Relaxed structures from a DFT study of Pb on Zr's site in HfZrO4 (P-1)

They can include metastable forms and reference structures, such as a clean host or a free molecule. Learned potentials proposed many of the starting structures, and made any amorphous part.

A periodic cell (Hf24O96PbZr23, charge -1, atomic moments summing to 0.9 μB), relaxed in r2SCAN:
144
Lattice="4.2063 -10.4216 -5.2528 -4.2767 -10.3946 5.2606 -6.9153 -0.0147 -10.4522" pbc="T T T"
Zr -3.601 -10.651 -14.18
O -2.618 -9.001 -13.065
O -4.302 -6.106 -12.259
O -4.335 -11.296 -12.247
Pb -0.871 -10.262 -11.988
Hf -3.124 -7.626 -11.554
Hf -3.184 -12.833 -11.547
O -4.897 -13.896 -11.259
O -4.871 -8.674 -11.268
O -6.743 -16.907 -10.561
O -6.73 -11.702 -10.559
O -6.708 -6.499 -10.561
O -6.685 -1.298 -10.583
O -1.671 -11.812 -10.472
O -2.129 -9.064 -10.238
O -3.93 -17.357 -9.66
O -3.915 -6.936 -9.653
O -3.965 -12.145 -9.645
Hf -5.659 -18.444 -9.375
Hf -5.643 -13.239 -9.353
Hf -5.612 -8.032 -9.366
Hf -0.474 -8.025 -9.374
Hf -5.599 -2.852 -9.375
Zr -7.857 -15.857 -8.913
Zr -2.734 -15.856 -8.942
Zr -7.844 -10.642 -8.919
Zr -2.72 -10.644 -8.932
Zr -7.829 -5.441 -8.918
Zr -2.697 -5.443 -8.947
O -4.463 -14.746 -8.658
O 0.683 -9.559 -8.686
O -4.461 -9.548 -8.652
O -4.428 -4.349 -8.657
O -1.107 -6.57 -7.961
O -6.33 -1.478 -7.995
O -6.251 -16.958 -7.941
O -6.271 -11.776 -7.939
O -1.116 -11.776 -7.938
O -6.247 -6.584 -7.945
O -6.771 -14.264 -7.705
O -1.624 -14.261 -7.735
O -6.763 -9.064 -7.713
O -1.603 -9.069 -7.697
O -6.743 -3.908 -7.7
O -3.418 -16.454 -7.005
O -8.569 -11.284 -6.992
O -3.433 -11.29 -7.014
O 1.707 -11.295 -7.048
O -8.553 -6.081 -7.004
O -3.411 -6.091 -7.019
Zr -0.028 -10.2 -6.751
Zr -5.176 -15.396 -6.733
Zr -5.166 -10.187 -6.741
Zr -5.149 -4.995 -6.731
Hf -2.269 -17.995 -6.308
Hf -7.402 -12.805 -6.292
Hf -2.254 -12.802 -6.314
Hf -7.386 -7.598 -6.301
Hf -2.241 -7.604 -6.314
O 1.163 -8.674 -6.055
O -9.128 -8.637 -6.057
O -3.993 -18.935 -5.989
O -9.122 -13.883 -6.022
O -3.979 -13.87 -6.033
O -3.957 -8.677 -6.029
O -3.957 -3.461 -6.035
O -5.85 -16.871 -5.314
O -0.692 -16.893 -5.341
O -5.825 -11.692 -5.335
O -0.684 -11.693 -5.338
O -5.803 -6.5 -5.329
O -0.67 -6.498 -5.346
O -6.305 -14.329 -5.093
O -1.168 -14.337 -5.118
O -6.274 -9.129 -5.117
O -1.149 -9.137 -5.104
O -6.277 -3.963 -5.096
O -1.121 -3.952 -5.11
O -3.005 -17.341 -4.378
O -8.149 -12.169 -4.39
O -2.996 -12.158 -4.416
O 2.11 -12.157 -4.447
O -2.989 -6.956 -4.411
O 2.14 -6.965 -4.434
O -2.984 -1.756 -4.418
Hf -4.719 -13.233 -4.129
Hf 0.401 -13.227 -4.148
Hf -4.716 -8.021 -4.131
Hf 0.419 -8.032 -4.144
Hf -4.712 -2.821 -4.122
Zr -1.824 -15.834 -3.702
Zr -6.927 -10.638 -3.721
Zr -1.814 -10.636 -3.701
Zr -1.798 -5.439 -3.701
O -8.649 -9.524 -3.551
O 1.553 -9.567 -3.455
O -3.557 -14.739 -3.415
O 1.56 -14.748 -3.444
O -3.544 -9.537 -3.427
O -3.526 -4.346 -3.428
O -0.248 -16.978 -2.726
O -5.282 -11.779 -2.736
O -0.235 -11.775 -2.725
O -5.339 -6.551 -2.719
O -0.214 -6.572 -2.729
O -0.768 -19.464 -2.513
O -5.864 -14.267 -2.473
O -0.737 -14.258 -2.491
O -0.728 -9.054 -2.489
O -5.846 -9.035 -2.493
O -0.701 -3.854 -2.496
O -2.545 -16.479 -1.77
O -7.471 -11.286 -1.801
O -2.531 -11.275 -1.774
O -2.516 -6.079 -1.779
Zr -4.278 -15.398 -1.498
Zr 0.838 -15.399 -1.518
Zr -4.282 -10.193 -1.511
Zr 0.862 -10.189 -1.516
Zr -4.25 -4.979 -1.508
Zr 0.882 -4.998 -1.524
Hf -1.389 -18.01 -1.082
Hf -6.474 -12.828 -1.051
Hf -1.374 -12.799 -1.077
Hf -1.358 -7.6 -1.076
Hf -1.337 -2.387 -1.086
O -3.096 -13.866 -0.791
O -3.082 -8.666 -0.799
O -3.058 -3.462 -0.801
O -4.923 -11.694 -0.086
O -0.31 -19.548 0.084
O -0.296 -14.341 0.125
O -5.398 -9.129 0.129
O -0.272 -9.131 0.123
O -0.252 -3.931 0.116
O -2.119 -12.157 0.833
O -2.106 -6.955 0.827
Hf -3.838 -13.223 1.117
Hf -3.831 -8.02 1.104
Zr -6.071 -10.627 1.537
O -2.677 -14.744 1.814
O -2.671 -9.545 1.797
O -4.482 -11.759 2.519
Zr -3.388 -10.174 3.729

A periodic cell (Hf12O48PbZr11, charge +2), relaxed in r2SCAN:
72
Lattice="-6.0065 5.1987 -5.2178 -6.0416 -5.2094 -5.2139 -3.3502 0.0228 10.493" pbc="T T T"
O -8.36 -0.7 -6.914
Pb -10.278 0.105 -6.737
Hf -7.352 -2.381 -6.286
O -8.845 2.203 -5.678
O -10.966 -1.317 -5.292
O -6.267 -3.857 -5.117
O -11.356 1.269 -5.125
O -6.237 1.328 -5.139
O -8.251 3.174 -4.628
O -8.104 -1.761 -4.374
Hf -9.834 -2.809 -4.128
Hf -10.046 2.365 -3.962
Zr -12.096 -0.257 -3.663
Zr -6.96 -0.171 -3.712
O -8.742 0.859 -3.422
O -10.493 -1.358 -2.7
O -5.335 -1.338 -2.695
O -5.329 3.819 -2.736
O -5.918 -3.851 -2.54
O -5.826 1.339 -2.508
O -11.045 1.352 -2.426
O -7.682 4.233 -1.95
O -12.803 -0.883 -1.774
O -7.659 -0.852 -1.794
O -2.403 -0.799 -1.79
Zr -9.398 0.214 -1.498
Zr -4.204 0.218 -1.504
Hf -6.499 -2.328 -1.082
Hf -6.482 2.776 -1.111
O -3.069 1.828 -0.855
O -8.175 -3.484 -0.804
O -8.192 1.73 -0.806
O -10.032 -1.258 -0.084
O -4.915 -1.268 -0.076
O -10.504 1.305 0.147
O -5.365 1.291 0.108
O -7.235 3.514 0.746
O -7.22 -1.72 0.806
O -12.369 -1.654 0.877
Hf -8.943 -2.777 1.108
Hf -8.911 2.414 1.067
Zr -11.128 -0.165 1.546
Zr -6.046 -0.172 1.529
Zr -0.851 -0.101 1.526
O -2.66 0.791 1.699
O -7.736 -4.253 1.845
O -7.738 0.924 1.814
O -12.807 1.073 2.009
O -9.586 -1.299 2.518
O -9.462 3.932 2.482
O -4.486 -1.336 2.556
O -10.009 1.433 2.721
O -4.903 1.366 2.748
O -10.051 -3.785 2.764
O -6.78 -0.862 3.447
Zr -8.457 -4.881 3.741
Zr -8.469 0.244 3.743
Zr -3.344 0.23 3.708
Hf -10.44 2.933 4.037
Hf -5.597 -2.33 4.21
Hf -5.556 2.837 4.167
O -7.265 -3.452 4.541
O -7.277 1.781 4.456
O -4.004 -1.236 5.128
O -9.135 -1.219 5.175
O -9.148 4.032 5.184
O -4.467 1.331 5.358
O -6.329 -1.655 6.074
Hf -8.054 -2.705 6.368
Hf -8.004 2.39 6.352
Zr -5.11 -0.145 6.766
O -6.852 0.913 7.069

A periodic cell (Hf12O48PbZr11, charge +2), relaxed in HSE06:
72
Lattice="-6.0065 5.1987 -5.2178 -6.0416 -5.2094 -5.2139 -3.3502 0.0228 10.493" pbc="T T T"
O -8.516 -0.833 -7.018
O -9.171 1.818 -7.028
Pb -10.373 0.024 -6.673
Hf -7.391 -2.424 -6.272
O -11 -1.356 -5.242
O -6.303 -3.926 -5.081
O -11.234 1.272 -5.058
O -6.278 1.271 -5.126
O -8.168 3.342 -4.552
O -8.129 -1.746 -4.39
Hf -9.84 -2.842 -4.078
Hf -4.766 -2.737 -4.114
Hf -9.898 2.459 -3.954
Zr -6.964 -0.202 -3.689
Zr -12.078 -0.244 -3.613
O -8.691 0.875 -3.455
O -10.497 -1.354 -2.669
O -5.375 -1.332 -2.688
O -5.366 3.808 -2.735
O -5.793 -3.928 -2.524
O -5.836 1.319 -2.49
O -10.966 1.353 -2.399
O -7.687 4.231 -1.875
O -12.827 -0.934 -1.785
O -7.683 -0.905 -1.801
O -2.469 -0.804 -1.784
Zr -9.387 0.194 -1.489
Zr -4.231 0.219 -1.494
Zr -14.488 0.247 -1.429
Hf -6.459 -2.375 -1.07
Hf -6.513 2.748 -1.066
O -8.195 1.686 -0.764
O -3.081 1.758 -0.777
O -8.12 -3.552 -0.733
O -10.017 -1.282 -0.065
O -4.865 -1.305 -0.077
O -5.373 1.243 0.147
O -10.478 1.256 0.183
O -7.204 -1.713 0.788
O -7.251 3.526 0.793
O -12.401 -1.598 0.855
Hf -8.906 -2.821 1.138
Hf -8.914 2.391 1.129
Zr -0.972 -0.276 1.477
Zr -11.056 -0.238 1.565
Zr -6.048 -0.21 1.561
O -2.629 0.831 1.814
O -7.692 -4.243 1.942
O -7.699 0.911 1.873
O -12.555 1.298 2.088
O -9.59 -1.332 2.541
O -9.555 3.878 2.539
O -4.478 -1.329 2.583
O -10.034 -3.833 2.801
O -4.903 1.34 2.793
O -9.971 1.355 2.769
O -6.823 -0.963 3.416
Zr -8.453 0.225 3.765
Zr -3.333 0.217 3.76
Hf -10.613 2.868 4.089
Hf -5.561 2.824 4.194
Hf -5.608 -2.375 4.25
O -7.249 1.698 4.517
O -7.231 -3.601 4.684
O -9.157 -1.266 5.179
O -4.03 -1.266 5.163
O -9.149 3.956 5.152
O -4.44 1.302 5.399
O -6.404 -1.585 6.044
Hf -8.032 2.379 6.356
Zr -5.144 -0.166 6.797
O -6.831 0.959 7.13

A periodic cell (Hf12O48PbZr11), relaxed in HSE06:
72
Lattice="-6.0065 5.1987 -5.2178 -6.0416 -5.2094 -5.2139 -3.3502 0.0228 10.493" pbc="T T T"
O -8.458 -0.877 -7.03
Pb -10.249 0.182 -6.736
Hf -7.35 -2.415 -6.292
Hf -7.34 2.815 -6.306
O -9.081 1.78 -5.987
O -10.947 -1.277 -5.293
O -6.273 -3.943 -5.093
O -6.254 1.26 -5.102
O -11.416 1.295 -5.026
O -8.11 -1.736 -4.402
O -8.088 3.466 -4.402
Hf -9.834 -2.818 -4.101
Hf -9.826 2.394 -4.091
Zr -12.063 -0.21 -3.651
Zr -6.921 -0.225 -3.685
O -8.639 0.873 -3.392
O -5.34 -1.351 -2.713
O -10.48 -1.345 -2.694
O -5.345 3.817 -2.723
O -5.852 -3.855 -2.49
O -5.819 1.33 -2.478
O -10.945 1.352 -2.443
O -7.654 -0.877 -1.783
O -2.511 -0.861 -1.796
O -7.641 4.329 -1.783
O -12.785 -0.863 -1.747
Zr -14.504 0.229 -1.459
Zr -9.372 0.224 -1.493
Zr -4.24 0.222 -1.506
Hf -6.469 -2.382 -1.06
Hf -6.471 2.806 -1.07
O -8.201 -3.465 -0.77
O -8.185 1.733 -0.771
O -3.056 1.746 -0.796
O -10.03 -1.265 -0.085
O -4.905 -1.254 -0.092
O -5.365 1.282 0.142
O -10.491 1.283 0.153
O -7.219 -1.72 0.834
O -7.197 3.476 0.837
O -12.343 -1.729 0.857
Hf -8.939 -2.81 1.129
Hf -8.926 2.402 1.13
Zr -11.128 -0.212 1.534
Zr -0.904 -0.224 1.527
Zr -6.03 -0.208 1.551
O -12.854 0.892 1.807
O -7.746 0.886 1.84
O -2.616 0.875 1.82
O -7.772 -4.323 1.851
O -9.568 -1.336 2.531
O -4.458 -1.331 2.528
O -9.564 3.873 2.54
O -10.072 -3.846 2.781
O -10.05 1.367 2.771
O -4.92 1.357 2.759
O -6.762 -0.857 3.455
Zr -8.484 0.231 3.742
Zr -3.345 0.232 3.732
Hf -5.583 -2.368 4.172
Hf -5.564 2.825 4.169
O -7.319 -3.439 4.452
O -7.291 1.744 4.458
O -4.007 -1.254 5.142
O -9.14 -1.256 5.162
O -9.124 3.949 5.157
O -4.473 1.285 5.377
O -6.321 -1.709 6.07
Hf -8.05 -2.788 6.359
Hf -8.03 2.395 6.355
Zr -5.134 -0.201 6.79
O -6.855 0.89 7.079

A periodic cell (Hf12O48PbZr11, charge -1, net moment 1 μB), relaxed in HSE06:
72
Lattice="-6.0065 5.1987 -5.2178 -6.0416 -5.2094 -5.2139 -3.3502 0.0228 10.493" pbc="T T T"
O -8.344 -0.88 -7.053
Pb -10.21 0.168 -6.717
Hf -7.33 -2.424 -6.293
Hf -7.329 2.837 -6.291
O -9.061 1.873 -5.973
O -10.999 -1.362 -5.195
O -6.261 -3.957 -5.123
O -6.254 1.257 -5.097
O -11.46 1.35 -4.956
O -8.105 -1.742 -4.397
O -8.072 3.489 -4.375
Hf -9.841 -2.814 -4.092
Hf -9.811 2.406 -4.09
Zr -6.91 -0.234 -3.674
Zr -12.053 -0.214 -3.649
O -8.633 0.867 -3.397
O -5.417 3.751 -2.754
O -10.461 -1.341 -2.662
O -5.305 -1.335 -2.705
O -5.927 -3.787 -2.564
O -5.82 1.301 -2.464
O -10.928 1.346 -2.422
O -7.642 -0.88 -1.781
O -2.486 -0.825 -1.786
O -7.634 4.352 -1.751
O -12.776 -0.854 -1.739
Zr -14.5 0.234 -1.468
Zr -9.362 0.221 -1.487
Zr -4.237 0.224 -1.498
Hf -6.447 -2.397 -1.067
Hf -6.468 2.809 -1.057
O -8.203 -3.451 -0.778
O -8.179 1.733 -0.769
O -3.062 1.769 -0.801
O -10.03 -1.26 -0.075
O -4.895 -1.25 -0.087
O -5.365 1.256 0.145
O -10.478 1.288 0.151
O -7.222 -1.701 0.827
O -7.242 3.498 0.846
O -12.341 -1.741 0.865
Hf -8.926 -2.804 1.127
Hf -8.93 2.407 1.135
Zr -11.127 -0.213 1.534
Zr -0.883 -0.209 1.544
Zr -6.029 -0.211 1.55
O -12.832 0.895 1.72
O -7.775 -4.328 1.844
O -7.741 0.894 1.84
O -2.636 0.852 1.814
O -9.49 -1.336 2.521
O -4.458 -1.331 2.534
O -9.563 3.887 2.535
O -10.073 -3.838 2.768
O -10.044 1.379 2.776
O -4.927 1.365 2.762
O -6.747 -0.84 3.466
Zr -8.485 0.228 3.736
Zr -3.339 0.238 3.731
Hf -5.579 -2.368 4.174
Hf -5.563 2.826 4.177
O -7.329 -3.411 4.421
O -7.294 1.749 4.449
O -4.009 -1.249 5.141
O -9.133 -1.254 5.172
O -9.103 3.958 5.151
O -4.471 1.289 5.373
O -6.316 -1.705 6.074
Hf -8.052 -2.798 6.36
Hf -8.039 2.388 6.357
Zr -5.134 -0.194 6.787
O -6.855 0.891 7.076

A periodic cell (Hf12O48PbZr11, charge -2), relaxed in HSE06:
72
Lattice="-6.0065 5.1987 -5.2178 -6.0416 -5.2094 -5.2139 -3.3502 0.0228 10.493" pbc="T T T"
O -8.208 -0.866 -7.074
Pb -10.19 0.131 -6.701
Hf -7.316 -2.434 -6.299
Hf -7.328 2.847 -6.287
O -9.045 1.948 -5.973
O -6.249 -3.974 -5.154
O -11.056 -1.445 -5.107
O -6.256 1.248 -5.104
O -11.496 1.384 -4.91
O -8.102 -1.753 -4.399
O -8.06 3.506 -4.362
Hf -9.845 -2.816 -4.087
Hf -9.796 2.405 -4.111
Zr -12.044 -0.22 -3.653
Zr -6.899 -0.247 -3.672
O -8.626 0.856 -3.408
O -5.491 3.678 -2.794
O -5.275 -1.333 -2.705
O -5.992 -3.734 -2.633
O -10.442 -1.342 -2.639
O -5.82 1.267 -2.458
O -10.915 1.335 -2.413
O -7.63 -0.888 -1.787
O -2.463 -0.793 -1.784
O -12.77 -0.854 -1.739
O -7.625 4.368 -1.734
Zr -14.498 0.236 -1.486
Zr -9.355 0.214 -1.49
Zr -4.235 0.217 -1.498
Hf -6.427 -2.414 -1.08
Hf -6.469 2.805 -1.052
O -8.204 -3.445 -0.796
O -8.171 1.727 -0.776
O -3.072 1.795 -0.82
O -10.033 -1.262 -0.074
O -4.882 -1.255 -0.093
O -5.361 1.225 0.138
O -10.461 1.29 0.138
O -7.219 -1.69 0.808
O -7.294 3.526 0.839
O -12.34 -1.761 0.871
Hf -8.911 -2.803 1.116
Hf -8.933 2.407 1.131
Zr -11.129 -0.211 1.531
Zr -6.025 -0.22 1.541
Zr -0.868 -0.205 1.546
O -12.812 0.889 1.623
O -7.778 -4.335 1.832
O -2.654 0.826 1.799
O -7.728 0.902 1.832
O -9.391 -1.342 2.5
O -4.455 -1.34 2.526
O -9.565 3.897 2.523
O -10.076 -3.831 2.747
O -10.032 1.392 2.767
O -4.93 1.37 2.757
O -6.728 -0.826 3.468
Zr -8.491 0.216 3.718
Zr -3.334 0.235 3.721
Hf -5.574 -2.371 4.164
Hf -5.561 2.821 4.178
O -7.338 -3.39 4.381
O -7.295 1.747 4.434
O -4.011 -1.248 5.129
O -9.085 3.958 5.137
O -9.123 -1.261 5.177
O -4.468 1.288 5.363
O -6.308 -1.708 6.07
Hf -8.046 2.37 6.346
Hf -8.05 -2.812 6.352
Zr -5.132 -0.193 6.775
O -6.855 0.884 7.065

A periodic cell (Hf12O48PbZr11, charge +1, net moment 1 μB), relaxed in HSE06:
72
Lattice="-6.0065 5.1987 -5.2178 -6.0416 -5.2094 -5.2139 -3.3502 0.0228 10.493" pbc="T T T"
O -8.473 -0.851 -6.995
Pb -10.323 0.1 -6.767
Hf -7.363 -2.415 -6.284
O -8.992 1.719 -5.967
O -10.968 -1.307 -5.299
O -6.271 -3.934 -5.089
O -11.359 1.289 -5.055
O -6.258 1.275 -5.109
O -8.112 -1.752 -4.395
O -8.086 3.473 -4.425
Hf -9.837 -2.826 -4.104
Hf -9.852 2.441 -4.04
Zr -12.066 -0.215 -3.663
Zr -6.927 -0.227 -3.7
O -8.656 0.882 -3.476
O -5.355 -1.357 -2.707
O -10.482 -1.338 -2.703
O -5.376 3.789 -2.738
O -5.863 -3.865 -2.482
O -5.815 1.308 -2.48
O -10.941 1.369 -2.446
O -2.543 -0.972 -1.805
O -12.776 -0.857 -1.759
O -7.666 -0.864 -1.797
O -7.646 4.326 -1.783
Zr -9.39 0.207 -1.502
Zr -4.242 0.207 -1.502
Zr -14.473 0.262 -1.462
Hf -6.488 -2.376 -1.06
Hf -6.499 2.78 -1.076
O -8.203 -3.461 -0.765
O -8.213 1.728 -0.794
O -3.05 1.716 -0.794
O -10.035 -1.256 -0.085
O -4.883 -1.286 -0.089
O -5.371 1.26 0.132
O -10.502 1.279 0.159
O -7.215 -1.716 0.827
O -7.202 3.471 0.83
O -12.347 -1.711 0.872
Hf -8.943 -2.802 1.13
Hf -8.926 2.4 1.121
Zr -0.933 -0.218 1.523
Zr -11.137 -0.197 1.554
Zr -6.045 -0.199 1.555
O -7.75 0.884 1.835
O -2.629 0.874 1.829
O -7.752 -4.298 1.852
O -12.847 0.937 1.881
O -9.59 -1.329 2.535
O -4.46 -1.317 2.547
O -9.539 3.895 2.546
O -10.068 -3.85 2.789
O -10.031 1.389 2.772
O -4.925 1.363 2.763
O -6.772 -0.863 3.449
Zr -8.48 0.226 3.743
Zr -3.345 0.24 3.744
Hf -5.584 -2.359 4.192
Hf -5.57 2.83 4.172
Hf -10.56 2.894 4.179
O -7.301 -3.442 4.48
O -7.292 1.744 4.465
O -4.008 -1.25 5.156
O -9.146 -1.248 5.167
O -9.088 3.975 5.16
O -4.475 1.289 5.383
O -6.332 -1.689 6.063
Hf -8.055 -2.778 6.365
Hf -8.008 2.377 6.363
Zr -5.129 -0.205 6.789
O -6.838 0.887 7.104

A periodic cell (Hf12O48PbZr11, charge +1, net moment 1 μB), relaxed in HSE06:
72
Lattice="-6.0065 5.1987 -5.2178 -6.0416 -5.2094 -5.2139 -3.3502 0.0228 10.493" pbc="T T T"
O -9.2 2.047 -7.399
O -8.316 -0.819 -6.992
Pb -10.285 0.022 -6.642
Hf -7.353 -2.448 -6.245
O -11.039 -1.412 -5.169
O -6.281 -3.953 -5.079
O -6.292 1.264 -5.126
O -11.33 1.329 -4.974
O -8.175 3.312 -4.561
O -8.117 -1.773 -4.36
Hf -9.848 -2.839 -4.07
Hf -4.734 -2.747 -4.05
Hf -9.915 2.453 -3.944
Zr -6.961 -0.211 -3.682
Zr -12.069 -0.248 -3.613
O -8.708 0.857 -3.458
O -5.372 -1.295 -2.678
O -5.409 3.785 -2.747
O -5.89 -3.864 -2.553
O -10.489 -1.355 -2.642
O -5.843 1.319 -2.483
O -10.963 1.349 -2.373
O -7.702 4.236 -1.862
O -12.819 -0.925 -1.763
O -7.677 -0.9 -1.788
O -2.451 -0.75 -1.737
Zr -9.379 0.191 -1.482
Zr -4.238 0.228 -1.482
Zr -14.487 0.249 -1.424
Hf -6.445 -2.399 -1.078
Hf -6.507 2.769 -1.061
O -8.145 -3.539 -0.751
O -8.188 1.69 -0.763
O -3.097 1.804 -0.792
O -10.008 -1.297 -0.06
O -4.852 -1.311 -0.084
O -5.377 1.22 0.147
O -10.465 1.245 0.182
O -7.202 -1.713 0.799
O -7.29 3.547 0.798
O -12.388 -1.62 0.883
Hf -8.888 -2.836 1.135
Hf -8.92 2.393 1.127
Zr -0.955 -0.266 1.492
Zr -11.001 -0.274 1.57
Zr -6.056 -0.213 1.56
O -2.666 0.788 1.791
O -7.711 -4.276 1.929
O -7.702 0.915 1.874
O -12.596 1.144 1.952
O -9.484 -1.35 2.527
O -9.571 3.873 2.54
O -4.489 -1.335 2.586
O -10.039 -3.836 2.8
O -9.977 1.349 2.77
O -4.914 1.347 2.797
O -6.794 -0.919 3.448
Zr -8.462 0.216 3.776
Zr -3.342 0.214 3.755
Hf -10.636 2.87 4.078
Hf -5.566 2.819 4.206
Hf -5.614 -2.376 4.254
O -7.266 1.711 4.514
O -7.275 -3.534 4.618
O -9.155 3.944 5.14
O -9.138 -1.272 5.208
O -4.03 -1.263 5.162
O -4.452 1.296 5.404
O -6.375 -1.609 6.071
Hf -8.052 2.382 6.363
Zr -5.146 -0.159 6.807
O -6.848 0.945 7.121

A periodic cell (Hf12O48PbZr11, charge +2), relaxed in DD-RSH-CAM:
72
Lattice="-6.0065 5.1987 -5.2178 -6.0416 -5.2094 -5.2139 -3.3502 0.0228 10.493" pbc="T T T"
O -8.544 -0.872 -7.055
O -9.147 1.776 -7.009
Pb -10.374 0.016 -6.673
Hf -7.392 -2.425 -6.273
O -11.013 -1.364 -5.25
O -6.29 -3.922 -5.074
O -11.219 1.27 -5.051
O -6.264 1.274 -5.119
O -8.179 3.357 -4.572
O -8.147 -1.717 -4.418
Hf -9.836 -2.845 -4.078
Hf -9.896 2.461 -3.95
Zr -6.968 -0.2 -3.688
Zr -12.087 -0.245 -3.615
O -8.672 0.899 -3.426
O -10.512 -1.346 -2.679
O -5.389 -1.334 -2.692
O -5.382 3.811 -2.744
O -5.775 -3.933 -2.515
O -5.82 1.314 -2.479
O -10.951 1.353 -2.393
O -7.703 4.212 -1.895
O -12.84 -0.946 -1.804
O -7.698 -0.922 -1.824
O -2.489 -0.828 -1.814
Zr -9.386 0.194 -1.485
Zr -4.228 0.219 -1.492
Zr -14.484 0.25 -1.429
Hf -6.466 -2.372 -1.069
Hf -6.522 2.747 -1.067
O -8.107 -3.571 -0.709
O -8.181 1.662 -0.738
O -3.059 1.722 -0.75
O -10.032 -1.281 -0.072
O -4.883 -1.306 -0.082
O -5.363 1.245 0.155
O -10.47 1.259 0.193
O -7.219 -1.689 0.771
O -12.408 -1.589 0.831
O -7.265 3.542 0.775
Hf -8.903 -2.818 1.141
Hf -8.913 2.39 1.132
Zr -0.975 -0.277 1.476
Zr -11.065 -0.239 1.565
Zr -6.053 -0.208 1.561
O -2.606 0.857 1.841
O -7.683 0.932 1.898
O -7.679 -4.226 1.961
O -12.534 1.323 2.108
O -9.605 -1.329 2.537
O -9.572 3.879 2.53
O -4.492 -1.323 2.574
O -10.019 -3.837 2.806
O -4.885 1.34 2.801
O -9.954 1.352 2.779
O -6.832 -0.974 3.399
Zr -8.444 0.226 3.769
Zr -3.326 0.219 3.761
Hf -10.616 2.871 4.079
Hf -5.611 -2.374 4.246
Hf -5.565 2.825 4.191
O -7.24 1.685 4.535
O -7.224 -3.61 4.697
O -9.163 3.96 5.141
O -9.166 -1.267 5.176
O -4.042 -1.267 5.154
O -4.427 1.303 5.405
O -6.414 -1.568 6.022
Hf -8.11 -2.71 6.379
Hf -8.028 2.382 6.356
Zr -5.15 -0.164 6.793
O -6.821 0.976 7.149

A periodic cell (Hf12O48PbZr11, charge +1, net moment 1 μB), relaxed in DD-RSH-CAM:
72
Lattice="-6.0065 5.1987 -5.2178 -6.0416 -5.2094 -5.2139 -3.3502 0.0228 10.493" pbc="T T T"
O -9.189 2.026 -7.383
O -8.348 -0.852 -7.028
Pb -10.292 0.013 -6.648
Hf -7.357 -2.448 -6.245
O -11.052 -1.419 -5.179
O -6.271 -3.949 -5.074
O -6.28 1.264 -5.118
O -11.314 1.328 -4.966
O -8.181 3.324 -4.575
O -8.132 -1.746 -4.385
Hf -9.846 -2.837 -4.07
Hf -4.731 -2.748 -4.053
Hf -9.91 2.456 -3.941
Zr -6.962 -0.214 -3.679
Zr -12.075 -0.25 -3.618
O -8.687 0.88 -3.431
O -5.427 3.784 -2.755
O -10.504 -1.348 -2.651
O -5.38 -1.3 -2.684
O -5.87 -3.868 -2.548
O -5.827 1.314 -2.473
O -10.946 1.352 -2.365
O -7.718 4.214 -1.884
O -12.833 -0.942 -1.786
O -7.688 -0.921 -1.807
O -2.459 -0.757 -1.761
Zr -9.374 0.191 -1.482
Zr -4.232 0.227 -1.48
Zr -14.479 0.252 -1.422
Hf -6.446 -2.399 -1.075
Hf -6.515 2.765 -1.062
O -3.081 1.776 -0.765
O -8.129 -3.558 -0.726
O -8.172 1.667 -0.737
O -10.023 -1.296 -0.068
O -4.866 -1.311 -0.087
O -10.453 1.247 0.19
O -5.364 1.219 0.158
O -7.216 -1.692 0.779
O -7.306 3.566 0.776
O -12.396 -1.611 0.86
Hf -8.884 -2.833 1.139
Hf -8.918 2.392 1.13
Zr -0.96 -0.267 1.491
Zr -11.012 -0.272 1.565
Zr -6.064 -0.211 1.56
O -2.645 0.814 1.817
O -7.687 0.936 1.898
O -7.694 -4.254 1.951
O -12.585 1.164 1.963
O -9.5 -1.342 2.516
O -9.586 3.875 2.532
O -4.503 -1.329 2.577
O -10.023 -3.838 2.809
O -9.967 1.346 2.777
O -4.897 1.347 2.806
O -6.809 -0.937 3.429
Zr -8.459 0.217 3.776
Zr -3.335 0.215 3.758
Hf -10.64 2.875 4.071
Hf -5.57 2.819 4.204
Hf -5.619 -2.374 4.254
O -7.254 1.693 4.532
O -7.264 -3.548 4.637
O -9.165 3.948 5.132
O -9.149 -1.277 5.201
O -4.043 -1.265 5.153
O -4.438 1.298 5.413
O -6.386 -1.597 6.059
Hf -8.049 2.381 6.362
Zr -5.153 -0.156 6.805
O -6.837 0.965 7.14
